Relaxed structures: amorphous SiO2/HfO2 with an oxide layer of 75% Ag and 25% Sc

Each slab has the added oxide between SiO2 below and HfO2 above. Learned potentials melted, quenched and relaxed it. DFT then relaxed only its middle, for up to 12 steps.

A slab (Ag6Hf24O102Sc2Si24), relaxed in r2SCAN:
158
Lattice="10.5 0 0 0 10.5 0 0 0 28" pbc="T T F"
O 0.218 3.483 5.148
O 7.656 1.917 5.222
O 2.867 2.865 5.187
O 5.545 3.432 5.153
O 0.972 0.906 5.285
O 0.403 8.743 5.342
O 8.999 10.304 5.342
O 10.279 6.094 5.459
O 8.203 4.44 5.558
Si 1.363 2.436 5.675
Si 7.058 3.302 5.77
Si 9.795 4.607 5.909
O 2.228 7.192 5.871
Si 0.024 10.211 5.863
Si 4.264 2.882 6.033
Si 7.805 0.562 6.087
Si 0.621 7.326 6.082
O 6.435 10.212 6.083
O 4.045 9.175 6.332
O 4.459 1.349 6.561
Si 3.308 7.849 6.88
Si 5.028 10.358 6.865
O 4.31 6.599 7.17
O 1.403 2.57 7.297
O 6.815 3.069 7.341
O 4.238 3.925 7.29
O 10.083 4.404 7.52
O 0.079 10.281 7.501
O 8.265 0.832 7.632
O 2.075 5.135 7.702
O 0.199 7.421 7.667
Si 3.682 5.298 7.924
Si 1.043 3.939 8.097
O 2.537 8.238 8.269
O 5.268 10.115 8.444
Si 9.358 0.05 8.553
O 8.618 9.131 8.874
Si 6.708 3.227 8.97
Si 1.14 7.78 8.964
O 6.692 4.841 9.236
O 3.971 5.55 9.504
O 0.927 3.607 9.595
O 5.349 2.538 9.665
O 8.086 2.722 9.724
O 9.912 0.602 9.968
O 1.26 6.483 9.954
O 0.789 8.959 10.007
Si 5.192 9.636 9.981
O 4.571 8.14 10.116
O 7.86 7.063 10.208
Si 8.03 8.654 10.295
Si 7.178 5.65 10.556
Si 4.421 6.62 10.645
O 6.673 9.471 10.614
O 4.382 0.294 10.782
Si 4.361 1.946 10.889
O 2.707 2.252 10.919
Si 10.458 9.922 11.024
Si 1.368 3.2 11.058
Si 8.733 3.147 11.188
O 8.267 4.727 11.33
O 5.784 6.058 11.344
Si 1.641 6.129 11.495
O 9.091 9.084 11.455
O 10.329 2.862 11.595
O 3.203 6.694 11.748
O 1.87 4.544 11.77
O 7.94 2.271 12.266
O 4.952 2.436 12.295
O 0.697 10.468 12.311
O 0.612 6.663 12.565
Ag 2.746 10.484 13.373
O 6.245 0.209 13.63
Hf 6.511 2.153 13.562
Ag 9.776 1.08 13.721
Ag 7.85 9.231 13.795
Ag 3.411 6.297 13.964
O 9.117 4.627 14.122
Hf 10.484 6.049 14.398
O 9.295 7.783 14.616
O 6.309 3.884 14.711
O 1.521 4.823 14.837
O 8.066 1.875 15.044
Ag 5.168 9.637 14.953
O 1.545 7.572 15.145
O 1.136 0.244 15.205
Sc 0.169 8.994 15.405
Hf 8.274 4.078 15.763
O 3.755 5.874 16.132
Ag 7.469 7.954 16.265
O 3.394 0.824 16.351
Hf 5.286 4.533 16.413
Si 1.818 0.992 16.471
O 9.826 5.497 16.468
O 1.237 2.52 16.551
O 4.395 8.673 16.561
Hf 2.055 4.415 16.656
O 7.099 5.553 16.73
O 9.084 9.915 16.689
O 3.73 3.348 16.865
Hf 2.725 7.618 16.908
Hf 7.86 1.163 16.954
O 6.457 2.718 17.014
O 9.156 2.779 17.123
O 0.959 8.652 17.323
O 6.201 0.164 17.472
Sc 4.716 1.707 17.631
O 1.719 6.128 17.753
O 1.072 0.603 17.965
Hf 0.061 2.355 18.404
O 5.282 4.762 18.421
Hf 10.292 5.888 18.381
Hf 5.05 9.234 18.448
Hf 10.097 9.533 18.408
O 0.895 4.102 18.549
O 6.474 7.782 18.53
Hf 6.8 5.864 18.797
O 9.04 0.844 18.884
O 9.314 7.695 18.886
O 3.538 7.954 18.868
O 3.974 0.533 18.981
O 8.67 4.724 18.954
O 5.081 2.544 20.567
O 10.332 2.545 20.569
O 5.084 6.046 20.569
O 10.334 6.046 20.57
O 5.083 9.544 20.569
O 10.333 9.544 20.568
O 2.554 2.543 20.763
O 7.805 2.542 20.762
O 2.554 6.041 20.764
O 7.806 6.042 20.764
O 2.555 9.54 20.764
O 7.805 9.542 20.764
Hf 3.668 0.792 21.051
Hf 8.919 0.792 21.051
Hf 3.668 4.291 21.052
Hf 8.92 4.291 21.052
Hf 3.67 7.792 21.053
Hf 8.919 7.793 21.052
Hf 1.083 2.54 22.152
Hf 6.332 2.54 22.152
Hf 1.083 6.04 22.155
Hf 6.333 6.04 22.154
Hf 1.083 9.539 22.154
Hf 6.333 9.54 22.152
O 5.036 0.795 22.525
O 10.287 0.794 22.526
O 5.037 4.294 22.524
O 10.287 4.294 22.526
O 5.036 7.794 22.528
O 10.286 7.796 22.528
O 2.228 0.79 22.575
O 7.478 0.79 22.575
O 2.229 4.29 22.578
O 7.479 4.29 22.577
O 2.228 7.788 22.577
O 7.478 7.79 22.576

A slab (Ag6Hf24O102Sc2Si24), relaxed in r2SCAN:
158
Lattice="10.5 0 0 0 10.5 0 0 0 28" pbc="T T F"
O 1.528 5.65 5.046
O 10.086 7.745 5.145
O 2.357 2.89 5.247
O 7.409 8.107 5.233
O 4.692 8.739 5.186
O 2.846 0.21 5.294
O 0.362 1.265 5.321
O 3.949 4.829 5.671
Si 0.961 7.053 5.727
O 2.122 8.178 5.665
O 8.904 10.155 5.715
Si 1.901 1.433 5.809
Si 2.369 4.428 5.8
O 8.444 2.309 5.946
Si 8.849 8.543 5.866
Si 3.306 9.261 5.893
O 6.804 4.389 5.959
Si 5.981 8.136 5.997
Si 9.491 1.085 6.166
Si 5.364 5.053 6.44
O 5.612 6.641 6.48
Si 8.04 3.655 6.77
O 9.398 4.539 7.022
O 0.579 6.617 7.244
O 1.598 4.3 7.256
O 6.166 9.104 7.305
O 1.927 1.31 7.442
O 8.875 8.168 7.44
O 3.611 9.394 7.492
O 9.86 1.13 7.754
Si 0.256 5.11 7.76
O 5.057 4.369 7.871
O 7.438 3.297 8.247
Si 4.966 9.235 8.383
Si 0.757 1.27 8.558
Si 6.054 3.75 9.011
Si 9.201 8.087 9.013
O 5.034 0.07 9.258
O 0.955 2.683 9.328
O 0.519 5.351 9.341
O 0.296 7.998 9.374
O 4.763 7.952 9.358
O 8.589 6.675 9.607
O 0.611 0.155 9.744
O 5.376 2.524 9.764
O 8.712 9.462 9.761
O 6.361 4.853 10.145
Si 0.94 6.718 10.12
Si 4.616 1.229 10.305
O 3.011 1.531 10.461
O 2.474 7.044 10.479
Si 1.983 2.831 10.614
Si 9.767 10.38 10.658
O 9.186 4.161 10.835
Si 4.006 7.624 10.765
O 2.788 4.141 10.894
O 9.152 1.383 11.02
Si 8.921 5.773 10.959
O 10.4 6.491 11.453
O 4.952 6.571 11.548
Si 9.687 2.813 11.646
Si 6.13 5.444 11.647
O 3.824 8.973 11.633
O 5.156 0.757 11.754
O 0.823 2.602 11.81
O 7.66 6.085 11.947
O 10.078 9.489 11.984
Ag 7.857 9.175 12.586
Ag 1.474 0.382 12.7
Ag 2.564 5.244 12.681
Si 4.603 10.004 12.665
O 5.812 4.387 12.799
O 9.144 3.117 13.139
Sc 0.271 7.717 13.277
O 5.821 9.242 13.377
O 2.242 7.102 13.642
O 3.531 0.119 13.703
Ag 4.3 3.367 13.905
O 9.869 1.051 14.422
O 10.328 6.07 14.352
O 1.125 9.186 14.524
Si 9.634 2.65 14.615
Ag 6.88 4.614 14.731
O 9.071 8.344 14.744
O 0.418 3.393 15.242
Ag 6.702 9.91 15.157
O 2.962 2.494 15.3
Sc 2.831 0.471 15.546
Hf 2.314 7.599 15.541
Hf 9.994 9.967 15.551
O 8.48 3.015 15.71
Hf 9.429 6.732 15.94
O 3.58 8.996 16.143
O 3.021 5.787 16.321
Hf 2.085 3.869 16.45
O 7.827 5.597 16.533
O 0.98 0.295 16.63
O 0.598 7.845 16.646
O 8.182 10.343 16.572
O 0.309 5.326 17.016
O 3.96 0.712 17.255
Hf 9.53 3.668 17.356
O 3.776 3.636 17.715
O 0.975 2.817 17.819
O 5.395 7.392 18.032
O 6.401 2.17 18.065
Hf 3.995 9.2 18.117
O 9.15 7.231 18.159
Hf 7.644 0.612 18.328
O 9.189 1.97 18.301
Hf 3.999 5.818 18.283
O 2.671 7.581 18.326
Hf 7.351 6.292 18.396
Hf 0.517 0.9 18.468
Hf 4.579 2.034 18.54
Hf 0.766 6.707 18.462
O 8.912 4.761 18.891
O 5.793 4.977 18.921
O 2.131 5.183 18.937
O 5.753 10.145 18.89
O 9.438 10.133 18.947
O 2.279 10.216 18.96
O 0.526 0.963 20.534
O 4.026 0.962 20.536
O 7.529 0.965 20.536
O 0.529 6.211 20.534
O 4.027 6.212 20.531
O 7.527 6.214 20.533
O 0.531 3.686 20.73
O 4.029 3.685 20.731
O 7.529 3.687 20.729
O 0.533 8.937 20.732
O 4.03 8.935 20.732
O 7.529 8.937 20.73
Hf 2.28 4.8 21.018
Hf 5.779 4.801 21.017
Hf 9.28 4.801 21.016
Hf 2.282 10.05 21.021
Hf 5.78 10.051 21.021
Hf 9.281 10.05 21.019
Hf 0.53 2.214 22.119
Hf 4.03 2.215 22.12
Hf 7.53 2.215 22.119
Hf 0.531 7.464 22.118
Hf 4.029 7.463 22.118
Hf 7.528 7.465 22.118
O 2.277 0.922 22.491
O 5.779 0.922 22.491
O 9.28 0.918 22.491
O 2.28 3.363 22.548
O 5.78 3.362 22.545
O 9.28 3.36 22.541
O 2.282 6.172 22.488
O 5.778 6.171 22.488
O 9.278 6.169 22.488
O 2.28 8.612 22.55
O 5.779 8.612 22.546
O 9.28 8.609 22.542

A slab (Ag6Hf24O102Sc2Si24), relaxed in r2SCAN:
158
Lattice="10.5 0 0 0 10.5 0 0 0 29" pbc="T T F"
O 2.196 9.582 5.47
O 3.457 1.497 5.61
O 4.907 9.695 5.629
O 2.229 6.995 5.755
O 3.56 4.339 5.853
O 10.252 8.343 5.986
Si 3.481 10.419 6.041
Si 1.383 8.343 6.189
O 7.583 8.795 6.24
Si 3.714 2.834 6.54
Si 2.72 5.62 6.519
Si 6.082 9.27 6.705
O 9.355 0.16 6.826
O 10.402 2.577 6.75
O 1.267 4.969 6.84
Si 9.071 9.065 6.897
O 5.261 2.635 7.06
O 6.335 0.138 7.521
Si 0.986 3.529 7.514
Si 9.438 1.567 7.606
O 2.467 2.821 7.636
O 5.471 8.047 7.569
O 3.37 10.364 7.681
O 7.912 2.169 7.759
O 3.667 6.087 7.766
O 1.453 8.596 7.795
Si 6.341 1.71 7.876
O 9.073 8.654 8.485
Si 4.519 7.212 8.578
Si 2.511 9.425 8.699
O 0.241 3.894 8.887
O 10.253 1.353 9
O 9.43 6.233 9.226
O 3.45 8.221 9.289
O 5.764 1.702 9.412
O 5.51 6.526 9.605
Si 9.079 7.718 9.806
O 1.896 10.401 9.757
Si 9.941 4.831 9.996
Si 0.675 0.863 10.241
O 4.762 4.169 10.204
Ag 6.491 9.995 10.197
O 7.592 8.042 10.321
Si 5.225 2.683 10.629
O 8.596 4.144 10.684
O 1.341 2.194 10.822
Si 5.153 5.607 10.873
O 10.171 7.982 10.977
O 3.953 2.012 11.319
O 0.431 5.027 11.253
O 0.002 10.44 11.373
O 6.525 2.749 11.571
O 3.93 6.38 11.582
O 6.473 5.356 11.782
O 2.083 8.482 11.835
Si 7.484 4.04 11.885
Si 2.436 2.205 12.037
Si 0.474 8.981 12.001
Ag 4.133 10.135 12.075
Ag 7.038 8.19 12.219
Si 2.872 7.205 12.516
O 2.227 3.665 12.704
Si 1.039 4.813 12.767
O 2.355 0.901 12.903
O 1.8 6.201 13.076
O 7.999 3.834 13.37
O 0.107 8.937 13.544
O 3.739 7.72 13.765
O 0.02 4.64 13.966
O 6.383 8.255 14.076
O 4.605 10.059 14.465
Si 4.864 8.486 14.601
Ag 5.231 1.534 14.666
O 5.827 3.528 14.811
Si 7.471 3.552 14.934
Ag 2.572 0.191 15.009
O 8.897 7.395 15.283
O 7.997 2.1 15.469
Sc 9.815 5.617 15.548
Hf 10.39 8.887 15.579
Ag 4.221 4.386 15.917
O 8.041 4.731 15.865
O 0.877 7.047 15.934
Sc 7.322 8.319 15.871
O 8.557 9.866 16.021
O 0.806 0.18 16.121
O 5.089 7.813 16.068
Hf 8.045 0.997 17.137
O 0.244 3.32 17.341
O 3.018 5.555 17.42
O 6.24 10.302 17.352
O 3.148 0.243 17.611
Hf 1.282 1.475 17.64
O 3.179 2.74 17.611
O 6.513 2.404 17.721
O 10.376 8.589 17.678
Hf 4.593 6.815 17.786
O 7.039 7.396 17.752
O 2.983 8.043 17.762
O 9.692 6.051 17.872
Hf 1.247 6.92 17.927
O 9.848 0.95 18.049
Hf 4.762 1.327 18.064
Si 8.316 6.668 18.55
O 5.027 5.085 18.835
Hf 10.177 3.996 19.075
Hf 3.036 4.113 19.068
Hf 6.5 9.268 19.149
Hf 6.605 3.756 19.234
O 1.317 5.305 19.245
O 7.848 5.322 19.248
Hf 2.97 9.442 19.206
O 8.074 10.403 19.217
O 1.342 0.149 19.316
Hf 10.036 9.716 19.251
O 4.877 7.866 19.525
O 4.856 10.454 19.537
O 1.341 2.785 19.616
O 8.438 2.859 19.636
O 8.505 7.881 19.638
O 4.782 2.672 19.676
O 1.332 8.074 19.694
O 3.096 3.89 21.311
O 6.598 3.892 21.31
O 10.097 3.891 21.31
O 3.093 9.138 21.291
O 6.595 9.139 21.294
O 10.097 9.14 21.292
O 3.101 1.366 21.5
O 6.6 1.368 21.502
O 10.098 1.368 21.501
O 3.098 6.614 21.494
O 6.597 6.613 21.493
O 10.097 6.613 21.493
Hf 1.35 2.482 21.796
Hf 4.849 2.482 21.797
Hf 8.348 2.484 21.796
Hf 1.348 7.731 21.776
Hf 4.848 7.73 21.776
Hf 8.348 7.729 21.776
Hf 6.597 5.15 22.891
Hf 10.097 5.149 22.889
Hf 3.097 5.151 22.89
Hf 3.099 10.392 22.879
Hf 6.599 10.393 22.881
Hf 10.099 10.393 22.879
O 1.349 9.105 23.245
O 4.846 9.104 23.243
O 8.351 9.103 23.244
O 1.349 1.043 23.316
O 4.851 1.043 23.319
O 8.349 1.042 23.318
O 1.346 3.858 23.265
O 4.847 3.858 23.265
O 8.346 3.858 23.265
O 1.347 6.299 23.31
O 4.847 6.3 23.312
O 8.347 6.299 23.311

A slab (Ag6Hf24O102Sc2Si24), relaxed in r2SCAN:
158
Lattice="10.5 0 0 0 10.5 0 0 0 29" pbc="T T F"
O 2.8 1.732 5.49
O 3.78 4.45 5.583
O 2.109 9.531 5.723
O 5.702 6.305 5.838
O 2.849 6.98 5.915
Si 4.111 5.93 6.234
Si 3.501 2.99 6.272
O 8.087 7.658 6.308
Si 2.239 0.499 6.421
O 0.204 7.961 6.621
Si 1.842 8.138 6.564
O 8.111 5.045 6.711
Si 7.133 6.383 6.71
O 0.777 1.049 6.847
O 4.866 2.257 6.762
O 9.102 10.183 6.826
O 8.94 2.442 7.135
Si 9.228 8.556 7.078
Si 9.775 1.052 7.435
O 2.535 3.349 7.537
O 3.264 0.193 7.702
Si 8.142 3.76 7.736
O 4.159 5.885 7.858
O 6.579 3.515 8.014
O 2.259 8.384 8.133
Si 5.511 2.351 8.237
O 6.653 6.576 8.253
O 4.837 8.443 8.266
Si 3.508 9.333 8.596
Si 5.133 6.892 8.701
O 8.918 8.432 8.668
O 6.283 1.079 8.882
O 9.939 0.973 9.055
Si 2.794 3.078 9.106
O 8.663 4.085 9.247
O 4.367 2.756 9.305
Ag 2.051 6.382 9.37
O 1.928 1.763 9.53
O 2.235 4.34 9.925
Si 8.32 8.742 10.123
O 3.615 9.62 10.144
Si 0.597 1.181 10.239
O 4.695 6.517 10.217
Si 6.817 0.939 10.418
O 7.953 10.294 10.41
O 6.914 8.005 10.517
O 6.365 4.587 10.602
Si 7.821 3.888 10.652
O 7.529 2.305 10.896
Ag 0.295 4.803 10.908
O 9.446 8.178 11.132
O 0.941 10.329 11.059
O 5.52 0.621 11.321
O 0.16 2.274 11.392
Si 5.293 5.499 11.375
Si 4.283 10.085 11.571
O 8.693 4.53 11.827
O 4.173 4.634 12.1
Si 6.409 7.991 12.089
O 5.033 8.811 12.272
O 3.074 0.161 12.409
O 6.075 6.443 12.459
Si 9.28 8.491 12.727
Si 1.362 10.168 12.692
Si 0.68 2.54 12.941
O 1.926 3.567 12.956
O 7.64 8.582 12.969
O 10.058 9.837 13.087
Si 3.151 4.582 13.384
O 1.167 1.104 13.536
O 9.853 7.183 13.5
O 2.55 6.034 13.642
O 1.817 8.93 13.623
Sc 8.368 4.048 13.802
O 9.971 2.937 13.894
O 6.795 3.216 14.53
Ag 9.072 0.816 14.686
O 3.956 4.067 14.676
Sc 2.094 7.461 14.831
Ag 2.741 1.224 14.961
Si 9.478 6.8 15.045
O 8.684 5.428 15.11
O 8.527 7.954 15.626
Hf 5.419 3.371 15.838
O 0.407 6.819 15.836
O 7.435 0.416 16.049
O 4.319 1.73 16.177
O 2.851 7.343 16.727
Hf 7.518 9.113 16.814
Ag 0.959 1.322 17.3
O 5.574 4.901 17.262
Ag 7.75 6.009 17.409
O 5.855 7.781 17.406
O 6.272 2.474 17.646
O 9.552 2.451 17.598
O 9.226 10.044 17.565
O 2.814 0.092 17.746
O 2.641 5.041 17.722
O 9.871 5.24 17.787
Hf 1.024 6.293 17.811
Hf 4.311 6.461 17.817
Hf 8.01 1.339 18.023
Hf 4.578 1.113 18.064
O 6.176 10.308 18.09
O 0.836 8.078 18.753
O 7.838 8.25 18.904
O 4.237 2.707 19.215
Hf 9.698 3.828 19.192
Hf 6.223 4.007 19.243
O 0.989 2.833 19.304
O 4.036 7.904 19.263
Hf 9.598 9.244 19.335
Hf 2.461 9.36 19.257
Hf 2.589 3.904 19.388
Hf 5.865 8.824 19.382
O 7.898 2.814 19.497
O 4.497 5.322 19.682
O 7.716 5.292 19.723
O 8.171 0.213 19.795
O 1.015 5.404 19.757
O 0.828 10.425 19.796
O 4.357 10.389 19.799
O 2.639 4.134 21.4
O 6.139 4.133 21.402
O 9.639 4.135 21.404
O 2.64 9.383 21.401
O 6.139 9.384 21.401
O 9.638 9.385 21.4
O 2.64 1.41 21.596
O 6.14 1.411 21.598
O 9.639 1.411 21.597
O 2.64 6.661 21.598
O 6.141 6.66 21.598
O 9.641 6.663 21.594
Hf 0.888 0.298 21.883
Hf 4.39 0.298 21.885
Hf 7.888 0.299 21.885
Hf 0.889 5.549 21.886
Hf 4.389 5.548 21.886
Hf 7.89 5.548 21.885
Hf 2.64 2.884 22.984
Hf 6.139 2.885 22.986
Hf 9.64 2.884 22.986
Hf 2.64 8.134 22.985
Hf 6.141 8.133 22.985
Hf 9.64 8.133 22.983
O 0.889 1.738 23.408
O 4.389 1.738 23.41
O 7.89 1.74 23.41
O 0.893 4.179 23.358
O 4.386 4.179 23.358
O 7.886 4.18 23.36
O 0.888 6.988 23.41
O 4.39 6.988 23.41
O 7.892 6.988 23.41
O 0.888 9.429 23.356
O 4.389 9.428 23.358
O 7.888 9.428 23.358

A slab (Ag6Hf24O102Sc2Si24), relaxed in r2SCAN:
158
Lattice="10.5 0 0 0 10.5 0 0 0 29" pbc="T T F"
O 2.996 5.014 5.2
O 5.246 6.572 5.541
O 5.366 3.873 5.601
Si 4.455 5.193 5.903
O 7.318 8.254 6.136
O 0.257 4.085 6.165
O 7.016 1.911 6.34
Si 1.819 4.564 6.268
O 10.146 8.079 6.49
Si 5.887 7.631 6.626
O 3.101 0.407 6.721
O 2.465 3.141 6.789
Si 5.922 2.995 6.861
O 1.563 6.036 6.931
O 4.772 8.794 6.879
Si 8.675 8.676 6.973
O 8.685 10.321 7.022
O 2.119 8.527 7.307
Si 8.118 1.306 7.374
Si 0.922 7.451 7.37
Si 3.167 1.871 7.469
O 9.255 2.443 7.485
Si 3.418 9.474 7.454
O 4.739 2.2 7.617
Si 10.026 3.853 7.618
O 4.248 5.209 7.561
O 6.521 4.073 7.952
O 9.201 5.213 8.019
O 6.17 6.789 7.999
O 8.483 7.932 8.399
Si 5.619 5.339 8.471
O 7.323 1.287 8.789
O 0.644 3.569 8.772
O 2.486 1.594 8.925
Si 9.276 6.598 8.917
O 0.328 7.123 8.864
O 3.622 9.763 9.057
Si 1.909 3.001 9.611
O 3.068 4.165 9.867
O 5.859 5.459 10.067
Si 6.763 0.9 10.265
O 8.596 6.066 10.28
O 5.142 0.821 10.469
Si 4.101 10.026 10.567
O 7.343 9.934 10.704
Si 7.135 5.908 11.001
O 5.037 8.786 11.077
O 7.303 2.139 11.171
O 1.611 2.971 11.248
Si 2.659 4.337 11.479
O 2.862 10.015 11.568
O 6.989 7.332 11.711
Si 6.521 8.885 11.71
Ag 2.339 7.864 11.837
O 1.896 5.679 11.856
O 7.197 4.723 12.097
Ag 1.184 0.812 12.194
Si 7.337 3.147 12.42
O 3.908 4.025 12.474
O 8.823 3.021 13.073
O 6.694 9.44 13.197
O 6.054 2.722 13.389
Ag 8.791 9.543 13.445
Ag 0.475 5.59 13.544
O 0.364 9.703 13.664
Si 4.569 3.326 13.782
O 0.807 2.609 14.13
O 3.489 2.136 14.183
Si 9.666 2.738 14.419
Ag 6.164 0.488 14.609
O 9.162 1.327 14.971
Si 2.085 2.053 14.995
O 2.585 5.76 14.985
O 4.771 4.13 15.146
Si 0.921 9.71 15.148
O 1.888 0.524 15.439
O 1.934 8.433 15.361
O 9.481 3.93 15.451
O 0.165 6.471 15.786
Si 1.733 6.893 15.768
O 2.189 2.975 16.388
Sc 3.476 4.769 16.412
O 10.339 9.747 16.379
O 7.12 9.899 16.524
Hf 8.76 0.567 16.742
Sc 9.204 5.4 16.653
O 7.594 6.484 16.85
O 7.491 2.151 17.002
O 2.489 6.642 17.234
O 10.263 1.48 18.076
Ag 1.364 9.621 18.128
Hf 1.284 2.799 18.285
O 0.069 4.591 18.319
O 5.361 4.57 18.317
O 5.283 7.878 18.346
Hf 6.456 9.633 18.327
O 7.959 4.468 18.375
O 5.427 0.976 18.48
O 0.108 7.572 18.474
Hf 6.672 2.821 18.57
O 2.659 4.354 18.633
Hf 6.837 6.325 18.598
O 8.101 0.23 18.868
Hf 1.39 6.117 18.859
O 7.713 8.222 19.069
O 2.555 1.753 19.279
O 3.038 9.59 19.603
Hf 4.117 0.842 19.983
Hf 9.495 1.068 19.97
Hf 9.233 4.408 19.983
Hf 4.196 4.634 19.974
Hf 9.418 7.859 19.991
Hf 4.176 8.033 20.009
O 8.083 2.639 20.087
O 2.934 6.419 20.097
O 8.206 6.134 20.181
O 0.22 2.798 20.368
O 5.143 2.795 20.394
O 0.18 6.099 20.545
O 5.442 6.187 20.457
O 5.469 9.678 20.474
O 10.309 9.733 20.457
O 4.202 0.979 22.128
O 9.454 0.979 22.117
O 4.204 4.457 22.126
O 9.454 4.456 22.118
O 4.216 7.967 22.123
O 9.467 7.967 22.113
O 1.484 0.969 22.324
O 6.731 0.969 22.323
O 1.484 4.462 22.324
O 6.733 4.462 22.323
O 1.494 7.966 22.314
O 6.742 7.966 22.311
Hf 0.367 2.715 22.607
Hf 5.615 2.716 22.614
Hf 0.38 6.214 22.6
Hf 5.628 6.215 22.605
Hf 0.38 9.716 22.599
Hf 5.627 9.717 22.607
Hf 2.957 0.967 23.715
Hf 8.21 0.968 23.706
Hf 2.959 4.462 23.713
Hf 8.21 4.462 23.706
Hf 2.965 7.964 23.707
Hf 8.217 7.965 23.699
O 1.81 2.715 24.137
O 4.253 2.718 24.095
O 7.062 2.717 24.135
O 9.504 2.717 24.086
O 1.82 6.218 24.131
O 4.261 6.215 24.078
O 7.072 6.22 24.127
O 9.512 6.214 24.069
O 1.82 9.712 24.13
O 4.261 9.718 24.079
O 7.073 9.713 24.129
O 9.512 9.719 24.068

A slab (Ag6Hf24O102Sc2Si24), relaxed in r2SCAN:
158
Lattice="10.5 0 0 0 10.5 0 0 0 29" pbc="T T F"
O 10.183 8.895 5.478
O 0.717 1.18 5.701
O 9.416 6.224 5.749
O 10.373 3.712 5.827
O 7.665 4.291 6.099
O 4.187 0.811 6.196
O 5.076 3.48 6.241
Si 9.2 7.764 6.244
Si 0.645 10.102 6.173
O 7.568 8.087 6.298
O 2.205 9.547 6.329
O 2.51 2.918 6.378
Si 9.216 4.729 6.403
Si 0.905 2.618 6.504
O 4.89 8.663 6.651
Si 3.995 2.358 6.77
Si 6.223 4.49 6.846
O 5.842 6.102 6.808
Si 3.746 9.859 6.869
Si 6.169 7.696 7.107
O 10.27 10.38 7.506
O 9.73 7.758 7.779
O 9.373 4.705 8.033
O 0.59 2.769 8.124
O 4.166 2.169 8.39
O 6.368 3.982 8.374
Si 9.988 9.17 8.52
O 3.679 10.112 8.489
O 6.127 0.39 8.671
O 6.428 7.874 8.73
Si 10.389 3.931 9.046
O 0.977 9.071 9.14
Si 4.596 0.791 9.152
O 8.571 9.499 9.197
Si 7.266 10.299 9.681
Si 6.045 4.362 9.918
O 0.756 5.023 9.931
O 9.533 3.044 10.035
O 5.864 5.954 10.121
O 7.663 1.165 10.391
O 4.713 3.664 10.447
Si 6.136 7.585 10.406
O 4.471 0.503 10.741
Si 1.045 9.06 10.792
O 6.702 9.237 10.773
Si 8.322 2.516 10.905
Ag 2.845 2.896 10.926
O 7.231 3.712 10.887
O 4.622 8.131 11.026
O 0.777 7.486 11.191
Si 0.389 5.915 11.252
O 2.47 9.433 11.399
O 10.481 10.137 11.432
O 9.302 5.786 11.475
Si 4.063 9.616 11.522
O 1.141 2.094 11.617
O 7.045 7.117 11.86
Si 0.048 1.154 12.179
O 9.045 1.922 12.253
Ag 4.762 4.404 12.382
O 1.179 5.354 12.6
Si 8.191 6.24 12.569
Ag 3.41 6.777 12.737
Ag 7.312 9.401 12.902
O 4.359 10.011 13.089
O 7.723 4.841 13.339
O 8.918 7.148 13.716
O 0.204 0.838 13.774
Si 1.004 4.577 14.025
O 10.094 3.783 14.097
O 4.576 5.13 14.322
O 2.289 3.677 14.387
Si 8.546 4.093 14.535
O 4.037 7.894 14.598
Si 3.868 9.48 14.578
O 7.538 0.04 14.726
O 4.71 2.561 14.82
Si 3.802 3.9 15.004
Hf 9.413 0.575 15.132
O 7.926 2.669 15.078
O 2.383 9.886 15.102
Hf 6.214 1.433 15.336
O 0.888 5.683 15.264
O 10.091 9.195 15.36
Ag 5.649 6.764 15.493
Hf 9.764 7.173 15.528
O 8.618 5.233 15.705
O 4.903 10.276 15.653
O 3.62 4.282 16.583
Hf 1.234 9.654 16.698
O 0.817 7.577 16.947
O 10.273 0.736 16.962
O 8.686 7.511 17.158
O 6.159 1.342 17.31
Hf 1.566 5.562 17.298
O 2.914 1.254 17.48
Sc 8.101 5.517 17.637
O 3.297 6.502 17.628
O 6.321 6.629 17.606
Hf 4.453 0.053 17.704
O 2.956 9.173 17.704
O 6.75 4.055 17.997
Hf 4.877 5.178 18.015
O 10.11 5.516 18.007
O 1.745 3.971 18.453
O 0.521 9.341 18.72
Hf 10 7.617 18.869
O 5.099 9.012 18.909
Sc 9.844 0.418 18.991
Hf 2.773 2.442 19.061
Hf 6.363 2.419 19.083
Hf 3.191 7.803 19.125
Hf 6.823 8.014 19.122
O 4.559 3.633 19.203
O 8.415 9.173 19.165
Ag 9.987 3.694 19.316
O 4.703 1.16 19.512
O 8.144 1.506 19.531
O 1.379 6.766 19.478
O 1.135 1.344 19.642
O 4.739 6.505 19.637
O 8.204 6.502 19.584
O 2.969 2.544 21.222
O 6.468 2.541 21.223
O 9.975 2.546 21.224
O 2.967 7.793 21.221
O 6.472 7.79 21.219
O 9.979 7.795 21.222
O 2.97 0.016 21.422
O 6.469 0.013 21.416
O 9.971 0.016 21.421
O 2.966 5.266 21.419
O 6.468 5.263 21.416
O 9.969 5.266 21.416
Hf 1.22 1.131 21.709
Hf 4.718 1.129 21.707
Hf 8.218 1.128 21.708
Hf 1.218 6.383 21.705
Hf 4.716 6.378 21.701
Hf 8.217 6.378 21.703
Hf 2.965 3.793 22.808
Hf 6.466 3.792 22.807
Hf 9.969 3.795 22.808
Hf 2.969 9.042 22.808
Hf 6.469 9.04 22.805
Hf 9.972 9.044 22.81
O 1.219 2.501 23.181
O 4.717 2.496 23.181
O 8.214 2.497 23.179
O 1.215 4.944 23.234
O 4.717 4.938 23.229
O 8.217 4.939 23.23
O 1.219 7.749 23.181
O 4.72 7.745 23.174
O 8.22 7.747 23.174
O 1.221 10.192 23.238
O 4.721 10.186 23.233
O 8.217 10.188 23.233
